Relaxed point defects in LiP3H2 (Cc)

Each is one defect in a periodic cell, named by the atoms that it adds and removes. Nearby atoms may have rearranged, and its site needn't be the most stable one. Unless it was free, the lattice is the bulk crystal's, which may come from another functional.

One P vacancy (H20Li10P29, charge +1), loosely relaxed in r2SCAN:
59
Lattice="-5.2777 7.9238 0.1705 7.6656 0 6.9172 8.1676 2.6413 -7.4287" pbc="T T T"
H 6.769 5.703 -6.61
P 3.494 10.294 -6.317
P 7.631 6.212 -5.603
H 5.743 3.46 -5.492
H 5.994 8.444 -5.522
P 2.165 9.116 -5.099
Li 9.002 4.229 -4.797
P 5.681 2.39 -4.559
Li 3.544 6.816 -4.539
P 6.095 7.41 -4.543
H 5.555 4.682 -3.167
H 5.099 9.993 -3.184
P 7.446 8.35 -3.091
P 2.207 5.487 -2.873
H 0.011 7.35 -2.886
P 6.33 3.555 -2.769
H 9.947 4.713 -2.057
P 5.993 9.66 -2.132
P 0.856 6.848 -1.861
H 4.61 7.255 -1.929
H 4.848 1.474 -1.827
H -0.719 4.552 -1.645
Li 12.615 3.833 -1.367
P 4.827 2.787 -1.279
P 9.981 5.843 -1.184
Li 2.178 3.648 -1.061
Li 7.63 6.747 -1.138
P 4.602 8.349 -1.018
P -0.643 5.66 -0.747
Li -3.171 6.431 -0.69
Li 2.142 8.6 -0.501
H 9.076 3.35 0.215
P 11.308 5.118 0.393
H 3.908 0.615 0.456
P 6.129 2.422 0.47
H 3.822 5.788 0.522
P 5.994 7.633 0.518
P 0.779 4.919 0.748
H 8.993 8.441 0.883
P 9.939 3.681 1.292
P 4.782 1.043 1.49
P 4.701 6.223 1.549
H 3.25 3.347 1.745
H 8.413 5.977 1.658
H 3.145 8.518 1.806
Li 10.955 1.498 2.214
Li 5.988 4.16 2.412
P 8.475 4.817 2.489
P 3.294 2.23 2.631
Li 0.673 6.79 2.566
P 3.199 7.393 2.692
H 7.522 1.995 4.048
H 2.478 4.828 4.094
P 4.657 2.961 4.18
P 4.524 8.178 4.251
P 8.414 1.596 5.078
P 3.323 4.38 5.145
H 1.665 7.155 5.58
P 6.942 0.394 6.232

One P vacancy (H20Li10P29, charge -1), loosely relaxed in r2SCAN:
59
Lattice="-5.2777 7.9238 0.1705 7.6656 0 6.9172 8.1676 2.6413 -7.4287" pbc="T T T"
H 6.75 5.696 -6.684
P 3.681 10.261 -6.628
P 7.598 6.16 -5.643
P 2.371 8.84 -5.617
H 6.013 8.41 -5.507
H 6.392 3.267 -4.952
Li 8.587 3.818 -4.744
Li 3.517 6.762 -4.681
P 6.056 7.34 -4.564
P 6.58 2.032 -4.262
H 5.304 10.028 -3.242
P 7.449 8.146 -3.069
H -0.236 7.232 -2.948
H 5.175 4.873 -2.833
P 2.142 5.667 -2.845
P 6.137 9.619 -2.166
H 9.757 4.625 -2.014
P 0.676 6.974 -1.893
P 6.055 4.385 -1.831
Li 6.877 1.86 -1.724
H -0.681 4.534 -1.662
H 4.489 7.418 -1.723
H 4.538 1.968 -1.6
Li 12.672 3.796 -1.384
P 9.811 5.72 -1.099
Li 7.266 6.458 -1.072
Li 2.091 3.817 -1.001
P 4.59 8.614 -0.948
P 4.574 3.176 -0.807
P -0.71 5.649 -0.771
H 9.12 8.534 0.251
P 11.272 4.981 0.368
H 3.991 5.908 0.443
H 9.197 3.011 0.549
P 6.032 7.893 0.573
P 5.971 2.417 0.706
H -1.382 8.392 0.734
P 0.701 4.959 0.762
P 10.058 3.603 1.509
P 4.799 6.379 1.509
P 4.705 0.928 1.636
H 8.402 5.83 1.599
H 3.078 8.549 1.734
H 2.917 3.05 1.76
Li 11.585 1.621 2.397
Li 5.918 4.218 2.489
P 8.495 4.779 2.561
Li 0.693 6.73 2.648
P 3.228 7.456 2.637
P 3.093 2.014 2.727
H 7.604 2.119 3.917
H 2.171 4.7 4.141
P 4.584 8.293 4.137
P 4.454 2.977 4.161
P 8.48 1.715 4.958
P 3.074 4.311 5.165
H 1.714 7.302 5.321
Li 4.469 6.425 5.969
P 7.04 0.464 6.079

One P vacancy (H20Li10P29, charge -3), loosely relaxed in r2SCAN:
59
Lattice="-5.2777 7.9238 0.1705 7.6656 0 6.9172 8.1676 2.6413 -7.4287" pbc="T T T"
P 3.556 10.219 -6.598
H 6.691 5.825 -6.529
P 2.28 8.758 -5.628
H 5.879 2.93 -5.451
P 7.565 6.309 -5.52
H 6.068 8.619 -5.47
Li 8.91 4 -4.836
H 4.929 4.594 -4.711
P 6.196 1.953 -4.463
P 6.082 7.595 -4.471
Li 3.552 6.992 -4.384
P 7.675 2.799 -3.17
P 7.438 8.345 -2.945
H 5.089 10.034 -2.886
H -0.156 7.417 -2.836
H 9.706 4.533 -2.671
P 2.146 5.728 -2.706
H 4.847 2.943 -1.95
P 6.049 9.645 -1.909
Li 7.034 4.875 -1.762
P 0.687 7.022 -1.765
H 4.527 7.309 -1.685
H -0.71 4.627 -1.623
P 9.704 5.345 -1.505
Li 12.047 4.096 -1.197
Li 2.098 9.307 -1.022
P 4.799 3.785 -0.795
Li 2.275 3.867 -0.82
P 4.625 8.394 -0.765
P -0.759 5.723 -0.711
H 9.103 8.311 0.226
H 4.01 0.616 0.375
P 6.071 2.625 0.545
H 9.53 3.39 0.552
P 6.041 7.55 0.681
P 0.671 5.041 0.805
H 3.868 5.685 0.81
P 11.718 4.978 1.161
P 4.836 1.052 1.447
H 3.187 3.19 1.623
H 8.566 5.78 1.658
P 10.206 3.562 1.786
P 4.711 6.278 1.785
H 3.13 8.556 1.891
P 3.257 2.099 2.556
Li 6.021 4.166 2.567
P 8.571 4.788 2.681
Li 0.602 6.863 2.685
Li 6.082 9.262 2.657
P 3.147 7.467 2.815
H 2.278 4.709 3.945
H 7.72 2.226 4.082
P 4.494 2.951 4.144
P 4.508 8.199 4.352
P 2.924 4.152 5.089
P 8.51 1.743 5.157
H 1.431 7.565 5.397
Li 4.267 6.239 6.044
P 6.911 0.644 6.225

One P vacancy (H20Li10P29, charge -2, atomic moments summing to 0.5 μB), loosely relaxed in r2SCAN:
59
Lattice="-5.2777 7.9238 0.1705 7.6656 0 6.9172 8.1676 2.6413 -7.4287" pbc="T T T"
P 3.639 10.296 -6.461
H 6.733 5.747 -6.412
H 5.816 2.831 -5.603
P 7.638 6.288 -5.461
P 2.398 8.8 -5.486
H 6.045 8.542 -5.413
H 4.958 4.54 -4.718
Li 8.798 4.072 -4.639
P 6.086 1.918 -4.539
P 6.133 7.536 -4.403
Li 3.609 6.925 -4.293
P 7.202 2.986 -3.055
P 7.448 8.499 -2.952
H 5.096 10.149 -3.032
H -0.218 7.304 -2.857
P 2.124 5.677 -2.698
H 9.403 4.881 -2.645
P 5.983 9.781 -1.983
H 4.492 7.429 -1.897
P 0.642 6.964 -1.781
H 4.612 1.955 -1.72
H -0.75 4.564 -1.596
P 9.776 5.528 -1.439
Li 12.091 4.186 -1.209
Li 7.595 6.668 -1.221
P 4.838 3.214 -1.078
Li 1.949 9.204 -1.082
Li 2.287 3.768 -0.906
P 4.541 8.474 -0.928
P -0.766 5.661 -0.683
H 9.305 8.248 0.354
H 9.537 3.438 0.487
P 5.986 7.617 0.498
P 6.053 2.452 0.564
H 3.845 5.693 0.598
H -1.3 8.46 0.653
P 0.711 4.984 0.789
P 11.757 4.97 1.179
P 4.799 0.981 1.554
H 3.106 3.132 1.636
P 4.72 6.234 1.574
P 10.207 3.566 1.73
H 8.59 5.795 1.662
H 3.191 8.535 1.819
Li 6.026 4.148 2.458
P 3.226 2.097 2.622
Li 0.679 6.836 2.629
Li 6 9.236 2.567
P 8.572 4.767 2.651
P 3.196 7.409 2.695
H 7.706 2.084 4.032
H 2.33 4.849 4.012
P 4.529 3.018 4.115
P 4.549 8.087 4.281
P 8.542 1.63 5.086
P 3.032 4.265 5.104
H 1.529 7.406 5.556
Li 4.329 6.28 6.146
P 6.971 0.591 6.27

One H vacancy (H19Li10P30, charge -1), loosely relaxed in r2SCAN:
59
Lattice="-5.2777 7.9238 0.1705 7.6656 0 6.9172 8.1676 2.6413 -7.4287" pbc="T T T"
H 6.788 5.779 -6.692
P 3.627 10.38 -6.496
P 7.629 6.263 -5.656
H 5.998 3.209 -5.47
H 5.978 8.496 -5.487
P 2.376 8.928 -5.489
Li 8.84 4.153 -4.758
Li 3.545 6.795 -4.598
P 6.08 7.415 -4.561
P 6.089 2.123 -4.548
H 5.167 4.728 -3.102
P 7.444 8.248 -3.058
H 5.183 10.011 -3.108
P 7.419 2.966 -3.025
P 2.16 5.599 -2.862
H -0.093 7.376 -2.938
P 6.033 4.328 -2.051
P 6.068 9.613 -2.072
H 9.849 4.621 -1.985
P 0.784 6.973 -1.896
H 4.544 1.993 -1.811
H 4.582 7.274 -1.808
H -0.699 4.63 -1.62
Li 12.699 3.81 -1.317
Li 7.357 6.451 -1.173
Li 1.908 3.661 -1.082
P 9.866 5.74 -1.1
Li 2.076 9.08 -0.975
P 4.57 3.107 -0.92
P 4.622 8.391 -0.919
P -0.675 5.762 -0.75
H 9.149 3.137 0.413
P 11.281 5.03 0.417
H 9.186 8.449 0.4
H 3.83 0.538 0.591
P 5.994 2.387 0.593
H 3.944 5.753 0.578
P 6.049 7.676 0.585
P 0.745 5.038 0.759
P 10.001 3.613 1.444
P 4.709 0.973 1.617
H 8.455 5.896 1.592
P 4.785 6.235 1.616
H 3.108 3.226 1.798
H 3.194 8.5 1.78
Li 11.2 1.47 2.363
Li 6.017 4.089 2.545
P 8.479 4.811 2.519
P 3.194 2.151 2.733
Li 0.75 6.832 2.689
P 3.266 7.428 2.719
H 2.252 4.743 4.159
P 4.532 2.989 4.251
P 4.517 8.295 4.282
P 8.212 1.754 4.789
P 3.134 4.351 5.2
H 1.647 7.24 5.538
P 7.011 0.53 6.119
Li 4.437 6.513 6.085

One interstitial P atom (H20Li10P31, charge +1), loosely relaxed in r2SCAN:
61
Lattice="-5.2777 7.9238 0.1705 7.6656 0 6.9172 8.1676 2.6413 -7.4287" pbc="T T T"
P 3.72 10.356 -6.555
P 2.454 8.884 -5.575
H 6.11 3.194 -5.514
H 6.023 8.624 -5.352
Li 8.775 4.182 -4.777
P 6.181 2.072 -4.632
Li 3.618 6.798 -4.638
P 6.077 7.49 -4.488
H 5.251 4.655 -3.218
P 7.481 2.867 -3.057
H 0.002 7.118 -3.139
P 2.352 5.5 -2.878
P 7.358 8.243 -2.873
H 5.042 9.93 -2.805
P 6.075 4.245 -2.138
P 0.871 6.847 -2.05
H 4.341 2.065 -2.013
H 9.884 4.616 -2.046
P 5.955 9.493 -1.808
H 4.534 7.108 -1.749
H -0.57 4.52 -1.454
Li 12.685 3.708 -1.23
P 9.798 5.686 -1.105
Li 7.258 6.273 -1.11
Li 2.045 8.888 -1.143
P 4.532 3.094 -1.045
Li 2.055 3.904 -0.896
P -0.589 5.772 -0.77
P 4.499 8.156 -0.781
P 5.895 2.099 0.335
H 9.555 3.077 0.302
P 11.447 5.204 0.259
H 9.28 8.429 0.289
H 3.551 0.505 0.786
H -1.35 3.328 0.756
P 5.858 7.348 0.752
P 0.769 5.232 0.874
H 3.555 5.41 1.05
P 10.435 3.588 1.295
P 4.532 1.073 1.641
H 2.947 3.453 1.584
H 8.537 5.581 1.632
H 2.84 8.513 1.671
P -0.516 3.751 1.825
P 4.347 6.266 1.859
Li 6.669 3.623 2.026
Li 6.098 9.34 2.425
P 8.847 4.491 2.502
P 3.07 2.439 2.58
Li 0.426 6.925 2.813
P 2.911 7.644 2.802
P 5.431 5.189 3.362
P 4.243 3.521 4.09
H 1.708 4.716 4.116
P 4.371 8.613 4.1
H 7.293 2.342 4.155
P 8.284 1.909 5.078
P 2.659 4.592 5.163
H 1.722 7.365 5.435
Li 4.579 6.633 5.771
P 6.997 0.519 6.201

One interstitial P atom (H20Li10P31, charge +3), loosely relaxed in r2SCAN:
61
Lattice="-5.2777 7.9238 0.1705 7.6656 0 6.9172 8.1676 2.6413 -7.4287" pbc="T T T"
P 3.7 10.429 -6.514
P 2.441 8.928 -5.566
H 6.07 3.24 -5.476
H 6.115 8.764 -5.397
Li 8.442 4.223 -4.908
P 6.151 2.096 -4.616
Li 3.692 6.913 -4.605
P 6.149 7.612 -4.551
H 5.205 4.656 -3.243
P 7.468 2.921 -3.053
H 0.011 7.423 -3.094
P 7.558 8.264 -3
P 2.329 5.738 -2.845
H 5.266 9.999 -2.726
P 6.038 4.275 -2.16
H 10.053 4.654 -1.995
P 0.828 7.06 -1.992
H 4.815 7.094 -1.836
P 6.222 9.488 -1.813
H -0.695 4.736 -1.743
H 4.928 1.76 -1.447
Li 1.942 3.838 -1.178
Li 7.404 6.294 -1.229
Li 2.35 8.949 -1.248
P 4.473 3.074 -1.126
P 10 5.736 -1.06
P -0.665 5.876 -0.874
P 4.763 8.146 -0.875
Li 12.751 3.411 -0.76
H 3.407 6.179 0.27
H 9.286 8.479 0.28
H 9.349 3.252 0.385
P 11.486 5.142 0.42
H -1.51 3.406 0.646
P 0.742 5.129 0.625
P 6.045 7.317 0.71
H 3.43 0.909 0.762
P 5.366 3.062 0.916
P 10.235 3.666 1.42
P 4.282 6.308 1.382
P 4.555 1.085 1.615
H 8.535 5.888 1.6
P -0.601 3.78 1.669
H 3.038 8.581 1.679
P 3.763 4.221 1.945
Li 11.307 1.424 2.273
P 8.739 4.836 2.535
Li 0.553 6.817 2.543
H 2.305 2.359 2.649
P 3.005 7.551 2.676
Li 6.81 3.603 3.244
P 3.303 1.629 3.372
H 7.365 1.794 3.822
P 4.407 3.456 3.929
P 4.49 8.284 4.102
H 1.996 4.78 4.207
P 8.328 1.7 4.878
P 2.979 4.575 5.214
H 1.756 7.217 5.47
P 7.015 0.45 6.135
Li 4.518 6.603 6.074

One interstitial P atom (H20Li10P31, charge +5), loosely relaxed in r2SCAN:
61
Lattice="-5.2777 7.9238 0.1705 7.6656 0 6.9172 8.1676 2.6413 -7.4287" pbc="T T T"
P 3.763 10.063 -6.446
H 6.039 2.993 -5.668
P 2.393 8.659 -5.507
H 6.266 8.583 -5.377
Li 8.777 4.046 -4.928
P 6.12 1.954 -4.688
Li 3.79 6.7 -4.662
P 6.295 7.412 -4.552
H 5.261 4.691 -3.345
P 7.475 2.896 -3.244
H 0.186 7.234 -3.1
H 5.685 9.988 -3.148
P 7.726 7.993 -2.995
P 2.456 5.488 -2.923
P 6.119 4.262 -2.298
H 4.792 7.228 -2.202
P 1.094 6.924 -2.055
P 6.43 9.457 -2.054
H 9.922 4.597 -1.946
H -0.119 4.372 -1.529
P 4.586 2.932 -1.401
Li 2.151 3.522 -1.429
Li 2.386 9.103 -1.376
H 5.287 1.695 -1.308
P 4.74 8.309 -1.274
Li 7.355 6.177 -1.109
Li 12.849 3.422 -0.935
P 9.896 5.612 -0.932
P -0.308 5.655 -0.922
H 2.806 7.236 0.092
H 9.264 8.219 0.316
H 9.193 3.047 0.364
H -1.31 3.425 0.49
P 11.388 4.863 0.456
P 5.694 7.39 0.497
H 3.19 0.944 0.72
P 4.744 3.357 0.742
P 0.635 5.339 0.989
P 2.929 4.728 1.068
P 3.74 6.805 1.064
P 10.105 3.385 1.402
P 4.254 1.368 1.567
P -0.493 3.576 1.641
H 8.597 5.737 1.633
H 8.223 1.06 1.965
H 2.835 4.467 2.445
P 8.699 4.647 2.542
Li 6.002 9.2 2.468
P 2.895 7.741 2.843
Li 6.357 3.855 2.912
Li 0.442 7.134 2.942
P 3.016 2.057 3.22
H 7.668 1.914 4.104
P 4.585 8.021 4.188
P 4.474 2.885 4.429
H 2.272 4.651 4.353
P 8.56 1.461 5.121
P 3.112 4.307 5.445
H 1.794 7.071 5.504
Li 4.618 6.288 6.116
P 7.129 0.249 6.244

One interstitial P atom (H20Li10P31, charge -1), loosely relaxed in r2SCAN:
61
Lattice="-5.2777 7.9238 0.1705 7.6656 0 6.9172 8.1676 2.6413 -7.4287" pbc="T T T"
P 3.547 10.416 -6.656
H 6.71 5.734 -6.581
P 7.588 6.186 -5.562
H 6.036 8.462 -5.44
H 6.294 3.373 -5.307
P 6.073 2.058 -4.785
Li 8.668 3.922 -4.56
Li 3.434 7.016 -4.557
P 6.08 7.407 -4.478
P 7.678 1.836 -3.331
H 5.051 4.31 -3.134
H 5.269 10.032 -3.086
P 7.48 8.223 -2.997
P 2.155 5.639 -2.833
H -0.044 7.477 -2.751
P 7.669 3.659 -2.171
P 6.128 9.629 -2.03
P 5.689 4.403 -1.868
H 10.12 4.739 -1.938
H 4.674 1.812 -1.814
H 4.56 7.325 -1.839
P 0.827 6.977 -1.75
H -0.723 4.618 -1.625
Li 12.641 3.897 -1.298
Li 7.417 6.355 -1.237
P 10.02 5.85 -1.064
Li 2.019 3.759 -1.026
P 4.443 2.862 -0.881
P 4.639 8.421 -0.924
Li 2.104 9.118 -0.799
P -0.678 5.705 -0.701
H 9.029 8.67 -0.205
H 9.133 3.409 0.307
P 11.371 5.153 0.524
H 3.848 5.783 0.479
P 6.038 7.617 0.55
P 5.867 2.299 0.684
P 0.708 4.935 0.8
H -1.547 8.329 0.923
P 9.825 8.899 0.958
P 9.984 3.727 1.408
P 4.712 6.214 1.52
H 8.396 5.995 1.645
H 3.104 8.468 1.697
P 4.602 0.901 1.756
H 2.94 3.115 1.865
Li 11.206 1.544 2.165
Li 5.94 4.148 2.45
P 8.459 4.884 2.537
P 3.207 7.397 2.633
Li 0.677 6.732 2.676
P 3.093 2.095 2.85
H 7.623 2.123 3.733
P 4.576 8.27 4.105
P 4.547 3.015 4.21
H 2.371 4.849 4.203
P 8.46 1.76 4.821
P 3.279 4.45 5.221
H 1.671 7.389 5.232
P 6.983 0.579 5.953
Li 4.531 6.556 6.07

One interstitial P atom (H20Li10P31, charge -3), loosely relaxed in r2SCAN:
61
Lattice="-5.2777 7.9238 0.1705 7.6656 0 6.9172 8.1676 2.6413 -7.4287" pbc="T T T"
P 3.677 10.362 -6.351
H 5.941 3.404 -5.477
P 2.195 9.003 -5.532
Li 8.591 4.548 -4.84
Li 3.394 6.834 -4.77
P 6.002 2.3 -4.575
P 5.668 7.716 -4.508
H 5.371 8.835 -3.608
P 7.404 7 -3.47
H 0.06 7.498 -3.192
P 7.381 3.055 -3.054
P 2.151 5.596 -2.975
H 5.134 4.852 -2.882
P 0.877 7.121 -2.092
P 7.87 8.742 -2.129
H 9.913 4.581 -2.033
P 6.039 4.344 -1.92
H 4.517 1.937 -1.815
H -0.597 4.882 -1.805
H 4.673 7.467 -1.79
P 6.068 9.868 -1.846
Li 12.763 3.865 -1.256
P 9.834 5.688 -1.132
Li 7.35 6.501 -1.056
Li 2.147 9.114 -1.054
Li 2.064 3.9 -0.956
P 4.552 3.013 -0.878
P -0.61 5.974 -0.887
P 4.668 8.532 -0.829
H -0.463 3.089 -0.525
H 9.015 8.717 0.261
H 9.109 3.088 0.351
P 11.231 5.04 0.421
H 3.723 5.772 0.548
P 5.934 2.23 0.615
P 0.727 5.225 0.653
P 5.947 7.598 0.685
P -0.577 3.483 0.844
H -1.517 8.326 0.901
P 9.943 3.589 1.382
H 8.331 5.829 1.533
P 4.603 6.174 1.591
P 4.632 0.888 1.737
H 3.166 3.225 1.773
H -1.944 5.925 1.913
H 2.903 8.346 1.903
Li 11.216 1.463 2.3
Li 5.866 4.095 2.447
P 8.416 4.763 2.48
P 3.137 2.185 2.752
P 3.093 7.254 2.803
Li 0.357 6.43 2.891
H 7.799 2.115 4.037
H 2.268 4.752 4.201
P 4.601 8.098 4.159
P 4.523 2.996 4.251
P 8.695 1.655 5.042
P 3.134 4.337 5.248
H 1.953 7.32 5.521
P 7.176 0.533 6.19
Li 4.492 6.401 6.218

One interstitial P atom (H20Li10P31, charge +2, atomic moments summing to 0.5 μB), loosely relaxed in r2SCAN:
61
Lattice="-5.2777 7.9238 0.1705 7.6656 0 6.9172 8.1676 2.6413 -7.4287" pbc="T T T"
P 3.703 10.5 -6.481
H 6.059 3.284 -5.487
P 2.448 8.993 -5.53
Li 8.6 4.359 -4.867
Li 3.672 6.808 -4.729
P 6.128 7.484 -4.742
P 6.139 2.165 -4.6
H 10.92 4.194 -3.552
H 0.083 7.468 -3.195
P 7.54 8.028 -3.161
H 5.336 9.857 -3.087
P 7.424 3.015 -3.035
H 5.094 4.637 -2.987
P 2.306 5.657 -2.958
H 9.841 4.89 -2.121
P 0.883 7.055 -2.098
P 6.226 9.385 -2.086
P 5.95 4.175 -1.955
H 4.791 7.004 -1.832
H 4.914 1.564 -1.313
Li 1.924 3.79 -1.264
Li 2.366 8.964 -1.311
Li 7.33 6.329 -1.164
P 9.957 5.85 -1.072
P 4.378 2.858 -1.047
Li 12.71 3.321 -1.027
P -0.641 5.93 -0.975
P 4.74 8.169 -1.009
Li -3.086 6.723 -0.804
H 9.176 3.193 0.277
P 11.419 4.976 0.292
H 3.726 6.077 0.3
H 9.292 8.557 0.311
H -1.476 3.335 0.414
P 0.758 5.117 0.507
P 6.064 7.613 0.625
P 4.946 2.94 1.094
P 10.074 3.604 1.302
H 8.682 5.984 1.443
P -0.595 3.719 1.457
P 4.512 6.295 1.462
H 3.303 0.701 1.552
H 3.083 8.598 1.609
H -2.043 6.037 1.903
P 4.651 0.915 1.958
P 3.224 3.945 2.027
Li 11.261 1.519 2.271
P 8.663 4.909 2.38
Li 6.245 4.6 2.47
Li 0.717 6.647 2.522
P 3.09 7.546 2.58
H 7.367 2.011 3.844
P 4.389 3.748 3.858
P 4.151 1.564 4.052
P 4.46 8.334 4.08
H 2.086 5.133 4.454
P 8.314 1.741 4.87
H 6.954 4.82 5.045
P 3.062 4.687 5.384
H 1.773 7.258 5.509
P 7.022 0.503 6.156

One interstitial P atom (H20Li10P31, charge +4, atomic moments summing to 0.5 μB), loosely relaxed in r2SCAN:
61
Lattice="-5.2777 7.9238 0.1705 7.6656 0 6.9172 8.1676 2.6413 -7.4287" pbc="T T T"
P 3.776 10.156 -6.495
H 6.003 2.963 -5.683
P 2.443 8.694 -5.594
H 6.184 8.601 -5.27
Li 8.795 4.087 -4.94
P 6.133 1.907 -4.729
Li 3.738 6.715 -4.643
P 6.232 7.424 -4.457
H 5.248 4.642 -3.353
P 7.492 2.863 -3.294
H 0.117 7.285 -3.02
H 5.638 10.025 -3.036
P 2.417 5.558 -2.863
P 7.675 8.038 -2.919
P 6.139 4.224 -2.329
H 4.656 7.358 -2.146
P 1.015 6.947 -1.975
P 6.399 9.495 -1.952
H 9.947 4.497 -1.905
H -0.174 4.424 -1.457
H 5.295 1.66 -1.38
Li 2.195 3.546 -1.393
P 4.652 2.929 -1.321
Li 2.326 9.137 -1.316
Li 7.36 6.146 -1.127
P 4.698 8.378 -1.15
Li 12.853 3.529 -0.985
P 9.911 5.555 -0.941
P -0.418 5.698 -0.854
H 2.811 7.068 0.027
H 9.331 8.258 0.215
H 9.214 3.074 0.44
P 11.41 4.879 0.489
P 5.684 7.279 0.497
H 3.362 0.97 0.622
H -1.326 3.447 0.592
P 5.019 3.313 0.816
P 2.981 4.543 1.006
P 0.592 5.43 1.048
P 3.717 6.635 1.022
P 4.39 1.32 1.542
P 10.125 3.428 1.474
H 8.632 5.778 1.623
P -0.503 3.662 1.728
H 2.954 8.886 1.993
H 2.871 4.382 2.392
Li 6.002 9.133 2.416
P 8.708 4.719 2.575
P 2.873 7.677 2.752
Li 6.381 3.965 2.914
Li 0.419 7.131 2.964
P 3.082 1.946 3.157
H 7.692 1.916 3.99
P 4.559 7.969 4.109
P 4.475 2.931 4.329
H 2.201 4.619 4.33
P 8.587 1.479 5.009
P 3.077 4.269 5.394
H 1.781 7.114 5.489
Li 4.569 6.288 6.09
P 7.138 0.326 6.183

One interstitial P atom (H20Li10P31, charge -2, atomic moments summing to 0.5 μB), loosely relaxed in r2SCAN:
61
Lattice="-5.2777 7.9238 0.1705 7.6656 0 6.9172 8.1676 2.6413 -7.4287" pbc="T T T"
P 3.649 10.31 -6.431
P 2.18 8.968 -5.575
H 5.958 3.378 -5.467
Li 8.78 4.266 -4.773
Li 3.429 6.867 -4.786
P 6.004 2.255 -4.587
P 5.769 7.715 -4.611
H 5.448 8.835 -3.717
P 7.45 6.954 -3.493
H 0.005 7.493 -3.166
P 7.39 2.968 -3.05
P 2.156 5.625 -2.997
H 5.149 4.771 -2.932
P 7.933 8.638 -2.155
P 0.832 7.08 -2.088
P 6.046 4.283 -1.952
H 9.96 4.558 -2.044
P 6.167 9.821 -1.888
H 4.512 1.899 -1.799
H -0.613 4.767 -1.787
H 4.723 7.421 -1.84
Li 12.707 3.889 -1.238
P 9.86 5.675 -1.156
Li 2.111 3.925 -0.98
Li 7.342 6.388 -1.04
Li 2.166 9.067 -1.037
P 4.562 2.993 -0.884
P -0.645 5.908 -0.93
P 4.718 8.499 -0.898
H -1.122 3.342 0.003
H 8.986 8.669 0.239
H 9.114 3.122 0.329
P 11.242 5.048 0.419
P 5.977 2.245 0.605
P 0.756 5.283 0.623
H 3.706 5.814 0.589
P 5.952 7.6 0.675
H -1.457 8.304 0.886
P -0.306 3.471 1.16
P 9.954 3.593 1.372
H 8.333 5.838 1.52
P 4.581 6.226 1.628
P 4.691 0.882 1.716
H 3.196 3.199 1.783
H -1.767 5.913 1.847
H 2.896 8.426 1.862
Li 11.196 1.486 2.29
Li 5.869 4.114 2.435
P 8.427 4.77 2.462
P 3.192 2.147 2.749
P 3.063 7.357 2.794
Li 0.461 6.52 2.888
H 7.657 2.22 4.074
H 2.3 4.709 4.137
P 4.56 2.975 4.248
P 4.517 8.234 4.19
P 8.571 1.772 5.067
P 3.151 4.325 5.206
H 1.621 7.516 5.54
Li 4.435 6.452 6.103
P 7.084 0.683 6.274

One interstitial H atom (H21Li10P30, charge +1), loosely relaxed in r2SCAN:
61
Lattice="-5.2777 7.9238 0.1705 7.6656 0 6.9172 8.1676 2.6413 -7.4287" pbc="T T T"
H 6.759 5.832 -6.684
P 3.602 10.34 -6.495
P 7.614 6.289 -5.648
H 5.868 3.128 -5.535
H 5.979 8.51 -5.469
P 2.375 8.9 -5.461
Li 8.981 4.269 -4.926
P 6.023 2.081 -4.582
Li 3.58 6.782 -4.568
P 6.08 7.436 -4.535
P 7.327 3.278 -3.277
H 5.099 4.882 -3.061
H 5.107 9.981 -3.136
P 7.424 8.288 -3.026
P 2.179 5.568 -2.869
H 0.015 7.493 -2.868
H 7.691 2.302 -2.307
P 6.002 9.641 -2.086
P 5.969 4.468 -2.022
H 9.906 4.666 -1.994
H 4.668 1.99 -1.905
P 0.833 6.925 -1.858
H 4.619 7.24 -1.782
H -0.693 4.596 -1.62
Li 12.605 3.826 -1.354
P 9.917 5.79 -1.114
Li 7.432 6.55 -1.109
P 4.641 3.064 -0.97
Li 2.056 3.781 -0.984
P 4.608 8.373 -0.917
P -0.671 5.739 -0.765
Li 2.11 8.5 -0.301
H 9.157 3.198 0.348
P 11.31 5.072 0.421
H 9.183 8.379 0.453
H 3.865 0.551 0.58
P 6.05 2.398 0.568
H 3.912 5.823 0.568
P 6.028 7.725 0.619
P 0.739 5.064 0.772
P 10 3.649 1.397
P 4.734 1.01 1.604
H 8.417 5.911 1.611
P 4.754 6.276 1.619
H 3.218 3.317 1.774
H 3.149 8.527 1.798
Li 11.102 1.541 2.329
Li 5.978 4.164 2.493
P 8.48 4.805 2.511
P 3.251 2.229 2.698
Li 0.66 6.817 2.689
P 3.205 7.426 2.717
H 7.538 2.086 3.974
H 2.336 4.76 4.128
P 4.595 2.999 4.241
P 4.53 8.261 4.248
P 8.402 1.695 5.03
P 3.204 4.379 5.186
H 1.674 7.248 5.452
Li 4.484 6.459 6.116
P 6.95 0.455 6.152

One interstitial H atom (H21Li10P30, charge -1), loosely relaxed in r2SCAN:
61
Lattice="-5.2777 7.9238 0.1705 7.6656 0 6.9172 8.1676 2.6413 -7.4287" pbc="T T T"
P 3.63 10.282 -6.57
H 6.087 3.256 -5.471
H 6.195 8.502 -5.463
P 2.348 8.888 -5.531
Li 8.812 4.023 -4.76
Li 3.65 6.809 -4.663
P 6.107 2.137 -4.584
P 6.196 7.436 -4.519
H -0.036 7.451 -3.216
H 5.263 4.726 -3.125
H 5.116 9.979 -3.065
P 7.427 2.861 -3.002
P 2.167 5.655 -3.02
P 7.44 8.298 -2.929
P 6.09 4.298 -2.055
P 0.637 6.906 -2.082
H 9.849 4.606 -1.98
P 5.974 9.603 -2
H 4.42 2.084 -1.796
H 4.549 7.236 -1.797
Li 12.644 3.803 -1.38
P -0.796 5.544 -1.195
P 9.919 5.745 -1.121
Li 7.37 6.42 -1.128
Li 1.517 4.163 -1.004
Li 1.93 8.915 -1.026
P 4.553 3.192 -0.902
P 4.539 8.336 -0.889
H 9.286 3.101 0.282
P 11.365 5.048 0.373
H 9.14 8.4 0.379
P 5.988 2.361 0.547
P 5.98 7.637 0.609
H -1.042 3.473 0.72
H 3.808 5.793 0.722
H -1.316 8.268 0.705
P 10.096 3.582 1.345
P 1.16 5.067 1.296
H 8.396 5.741 1.433
P 4.774 0.89 1.561
H 2.999 2.979 1.684
P 4.706 6.277 1.712
H 3.169 8.579 1.803
P -0.332 3.637 1.937
Li 11.27 1.512 2.313
H 2.097 4.644 2.291
P 8.54 4.714 2.417
Li 5.98 4.107 2.467
P 3.165 1.948 2.652
P 3.23 7.546 2.785
Li 0.726 6.928 2.887
H 7.507 2.141 3.979
P 4.506 2.882 4.11
H 2.282 4.699 4.121
P 4.565 8.415 4.275
H 6.522 4.83 4.538
P 8.392 1.814 5.04
P 3.196 4.289 5.126
H 1.703 7.339 5.366
Li 4.565 6.468 5.976
P 6.987 0.495 6.129
